Relaxed structures from a DFT study of atomic O adsorbed on amorphous Si2N2O with 1.7 NH2, 3.4 OH and 3.4 NH per nm²

They can include metastable forms and reference structures, such as a clean host or a free molecule. Learned potentials proposed many of the starting structures, and made any amorphous part.

A slab (H24N38O19Si35), relaxed in r2SCAN+rVV10 with the first 43 atoms held:
116
Lattice="10.922 0 0 0.0679 10.7905 0 0 0 29" pbc="T T F"
H 0.708 9.594 5
H 10.115 7.177 5.79
N 0.896 10.101 5.853
H 7.609 5.787 5.981
H 4.85 7.588 6.139
H 3.106 3.447 6.18
H 0.412 4.178 6.151
H 6.426 8.573 6.28
H 3.903 5.499 6.486
H 7.761 3.693 6.649
O 9.733 1.228 6.785
H 4.053 0.94 6.923
N 7.094 8.241 6.956
Si 10.594 10.637 6.956
N 2.712 3.195 7.079
Si 4.576 6.609 7.206
Si 7.427 6.565 7.23
Si 10.137 7.73 7.165
N 9.49 9.339 7.226
N 7.232 0.273 7.261
Si 1.631 9.395 7.302
H 3.095 9.39 7.338
N 7.762 3.068 7.436
Si 1.142 3.917 7.402
H 6.286 0.528 7.525
Si 8.35 1.5 7.583
N 0.922 7.84 7.628
Si 3.59 1.934 7.909
Si 7.85 9.495 7.861
N 6.018 6.035 8.082
N 8.939 6.819 8.06
N 0.775 10.541 8.269
N 3.588 7.161 8.469
O 0.424 2.97 8.571
N 1.164 5.246 8.554
Si 1.85 6.815 8.665
O 4.874 2.335 8.835
O 2.588 1.441 9.069
Si 8.107 3.356 9.133
N 8.503 1.684 9.304
N 9.365 4.446 9.44
Si 9.002 6.091 9.548
Si 0.161 4.258 9.594
Si 1.461 0.438 9.605
N 7.66 9.653 9.606
Si 6.169 5.472 9.738
N 6.69 3.833 9.947
Si 3.827 7.166 10.192
Si 7.774 0.532 10.252
Si 5.573 2.575 10.278
O 10.337 6.6 10.295
N 2.096 7.246 10.346
O 2.448 10.021 10.252
N 7.533 6.293 10.433
O 4.795 5.886 10.495
N 0.443 1.041 10.887
N 6.273 1.12 10.946
N 0.124 9.105 11.048
Si 1.794 8.774 11.053
O 4.368 8.351 11.164
O 4.6 3.363 11.284
N 0.427 4.022 11.317
Si 7.968 9.196 11.309
Si 10.419 7.642 11.548
N 8.803 10.719 11.531
Si 10.47 10.61 11.671
Si 0.837 2.421 11.867
N 8.825 7.902 11.991
Si 8.005 6.385 12.099
N 2.452 2.268 12.335
N 6.6 9.354 12.34
Si 5.882 0.179 12.383
Si 3.706 3.387 12.599
Si 10.796 5.082 12.7
N 0.371 6.752 12.699
N 2.277 8.695 12.711
Si 3.942 9.01 12.652
N 4.265 10.713 12.661
N 9.018 5.139 12.798
O 3.249 4.846 13.105
O 10.906 2.142 13.262
N 6.754 6.595 13.258
O 10.736 10.459 13.293
Si 3.24 1.143 13.392
O 6.557 0.874 13.701
O 6.895 3.502 13.72
Si 6.409 8.271 13.699
Si 1.367 7.686 13.781
N 4.389 2.411 13.865
N 4.744 8.372 14.005
N 0.684 4.568 14.121
Si 8.05 4.572 14.138
Si 0.337 0.863 14.222
Si 6.037 2.268 14.342
N 2.025 0.678 14.504
H 0.421 3.662 14.478
Si 2.308 5.038 14.454
O 7.205 5.961 14.534
H 4.273 7.59 14.456
H 10.758 9.08 14.544
N 2.369 6.705 14.774
O 0.492 8.474 14.912
O 7.372 8.666 14.954
H 2.301 10.741 15.18
H 3.392 3.403 15.445
H 7.762 7.888 15.368
N 8.898 3.983 15.457
H 9.558 0.834 15.639
O 10.516 0.916 15.657
O 2.877 4.181 15.712
H 9.713 4.429 15.844
H 2.232 6.937 15.752
N 6.346 2.16 16.023
H 8.474 3.288 16.052
H 6.224 1.248 16.441
H 5.98 2.87 16.64

A slab (H24N38O19Si35), relaxed in r2SCAN+rVV10 with the first 43 atoms held:
116
Lattice="10.922 0 0 0.0679 10.7905 0 0 0 29" pbc="T T F"
H 0.708 9.594 5
H 10.115 7.177 5.79
N 0.896 10.101 5.853
H 7.609 5.787 5.981
H 4.85 7.588 6.139
H 3.106 3.447 6.18
H 0.412 4.178 6.151
H 6.426 8.573 6.28
H 3.903 5.499 6.486
H 7.761 3.693 6.649
O 9.733 1.228 6.785
H 4.053 0.94 6.923
N 7.094 8.241 6.956
Si 10.594 10.637 6.956
N 2.712 3.195 7.079
Si 4.576 6.609 7.206
Si 7.427 6.565 7.23
Si 10.137 7.73 7.165
N 9.49 9.339 7.226
N 7.232 0.273 7.261
Si 1.631 9.395 7.302
H 3.095 9.39 7.338
N 7.762 3.068 7.436
Si 1.142 3.917 7.402
H 6.286 0.528 7.525
Si 8.35 1.5 7.583
N 0.922 7.84 7.628
Si 3.59 1.934 7.909
Si 7.85 9.495 7.861
N 6.018 6.035 8.082
N 8.939 6.819 8.06
N 0.775 10.541 8.269
N 3.588 7.161 8.469
O 0.424 2.97 8.571
N 1.164 5.246 8.554
Si 1.85 6.815 8.665
O 4.874 2.335 8.835
O 2.588 1.441 9.069
Si 8.107 3.356 9.133
N 8.503 1.684 9.304
N 9.365 4.446 9.44
Si 9.002 6.091 9.548
Si 0.161 4.258 9.594
Si 1.461 0.44 9.603
N 7.66 9.663 9.618
Si 6.161 5.461 9.731
N 6.676 3.82 9.97
Si 3.837 7.166 10.185
Si 7.771 0.542 10.265
Si 5.546 2.558 10.298
O 10.337 6.614 10.287
N 2.105 7.254 10.347
O 2.453 10.035 10.267
N 7.522 6.306 10.393
O 4.789 5.872 10.498
N 0.43 1.047 10.862
N 6.272 1.114 10.985
O 4.412 8.366 11.124
Si 1.82 8.779 11.068
N 0.149 9.106 11.101
O 4.478 3.287 11.263
N 0.45 4.035 11.305
Si 7.966 9.212 11.33
N 8.81 10.73 11.546
Si 10.432 7.632 11.56
Si 10.483 10.62 11.667
Si 0.759 2.419 11.872
Si 8.011 6.413 12.036
N 8.832 7.915 11.974
N 6.646 9.343 12.436
Si 5.934 0.187 12.472
N 2.33 2.209 12.496
Si 3.619 3.338 12.613
Si 4.013 8.962 12.646
N 8.994 5.149 12.745
Si 10.756 5.055 12.707
N 0.372 6.729 12.709
N 2.338 8.661 12.709
N 4.319 10.675 12.755
O 10.569 2.254 13.094
O 3.176 4.808 13.105
N 6.902 6.458 13.316
O 10.788 10.551 13.299
Si 3.252 1.089 13.467
O 6.622 1.027 13.719
Si 6.465 8.104 13.727
Si 1.398 7.661 13.767
N 4.363 2.407 13.861
O 6.731 3.752 13.868
N 4.789 8.193 13.94
Si 7.727 5.037 13.979
N 0.629 4.542 14.143
Si 10.656 1.087 14.227
Si 5.995 2.389 14.384
H 4.262 7.446 14.386
Si 2.259 5 14.473
H 10.947 9.227 14.452
H 0.341 3.689 14.593
N 2.257 0.458 14.701
N 2.354 6.667 14.784
H 8.547 1.055 14.93
O 0.556 8.529 14.864
O 7.348 8.58 15.016
H 2.221 10.279 14.966
O 1.103 1.184 15.151
O 9.443 1.172 15.274
H 3.255 3.332 15.542
H 7.749 7.881 15.539
N 8.286 5.162 15.575
O 2.836 4.178 15.747
H 9.212 5.538 15.725
H 2.241 6.92 15.759
N 6.278 2.253 16.056
H 8.121 4.378 16.193
H 6.192 1.344 16.485
H 5.941 2.968 16.684

A slab (H24N38O18Si35), relaxed in r2SCAN+rVV10 with the first 43 atoms held:
115
Lattice="10.922 0 0 0.0679 10.7905 0 0 0 29" pbc="T T F"
H 0.708 9.594 5
H 10.115 7.177 5.79
N 0.896 10.101 5.853
H 7.609 5.787 5.981
H 4.85 7.588 6.139
H 3.106 3.447 6.18
H 0.412 4.178 6.151
H 6.426 8.573 6.28
H 3.903 5.499 6.486
H 7.761 3.693 6.649
O 9.733 1.228 6.785
H 4.053 0.94 6.923
N 7.094 8.241 6.956
Si 10.594 10.637 6.956
N 2.712 3.195 7.079
Si 4.576 6.609 7.206
Si 7.427 6.565 7.23
Si 10.137 7.73 7.165
N 9.49 9.339 7.226
N 7.232 0.273 7.261
Si 1.631 9.395 7.302
H 3.095 9.39 7.338
N 7.762 3.068 7.436
Si 1.142 3.917 7.402
H 6.286 0.528 7.525
Si 8.35 1.5 7.583
N 0.922 7.84 7.628
Si 3.59 1.934 7.909
Si 7.85 9.495 7.861
N 6.018 6.035 8.082
N 8.939 6.819 8.06
N 0.775 10.541 8.269
N 3.588 7.161 8.469
O 0.424 2.97 8.571
N 1.164 5.246 8.554
Si 1.85 6.815 8.665
O 4.874 2.335 8.835
O 2.588 1.441 9.069
Si 8.107 3.356 9.133
N 8.503 1.684 9.304
N 9.365 4.446 9.44
Si 9.002 6.091 9.548
Si 0.161 4.258 9.594
Si 1.459 0.439 9.608
N 7.656 9.655 9.61
Si 6.165 5.468 9.731
N 6.687 3.829 9.954
Si 3.833 7.173 10.189
Si 7.765 0.535 10.253
Si 5.567 2.566 10.289
O 10.336 6.615 10.285
N 2.102 7.257 10.347
O 2.452 10.035 10.271
N 7.525 6.313 10.396
O 4.796 5.889 10.499
N 0.431 1.039 10.885
N 6.263 1.104 10.961
O 4.386 8.367 11.148
Si 1.812 8.781 11.071
N 0.141 9.109 11.088
O 4.594 3.358 11.298
N 0.423 4.019 11.318
Si 7.958 9.206 11.318
N 8.797 10.726 11.534
Si 10.431 7.636 11.553
Si 10.464 10.615 11.682
Si 0.832 2.419 11.861
Si 8.01 6.418 12.041
N 8.834 7.92 11.985
N 2.449 2.226 12.325
Si 5.922 0.175 12.446
N 6.628 9.328 12.408
Si 3.678 3.37 12.602
Si 10.745 5.064 12.711
N 0.372 6.729 12.695
N 2.312 8.673 12.724
Si 3.988 8.971 12.667
N 8.985 5.152 12.755
N 4.308 10.68 12.756
O 3.18 4.818 13.108
O 10.892 2.158 13.25
N 6.902 6.471 13.32
O 10.71 10.487 13.319
Si 3.242 1.125 13.413
O 6.607 1.011 13.682
Si 6.444 8.112 13.725
O 6.73 3.736 13.803
Si 1.375 7.66 13.773
N 4.361 2.416 13.883
Si 7.702 5.034 13.98
N 4.776 8.211 13.966
N 0.616 4.562 14.147
Si 0.326 0.905 14.23
Si 6.019 2.373 14.353
H 4.253 7.461 14.412
H 10.883 9.182 14.416
N 2.007 0.682 14.517
Si 2.248 5.004 14.469
H 0.3 3.718 14.595
N 2.344 6.672 14.789
O 0.47 8.483 14.86
H 8.212 8.489 15.043
O 7.256 8.587 15.064
H 2.271 10.759 15.21
H 3.34 3.367 15.446
N 8.188 5.066 15.593
H 9.54 1.007 15.654
O 10.502 1.011 15.662
O 2.822 4.142 15.72
H 2.217 6.916 15.764
H 8.939 5.656 15.915
N 6.362 2.258 16.023
H 8.093 4.229 16.148
H 6.27 1.347 16.45
H 5.999 2.965 16.647
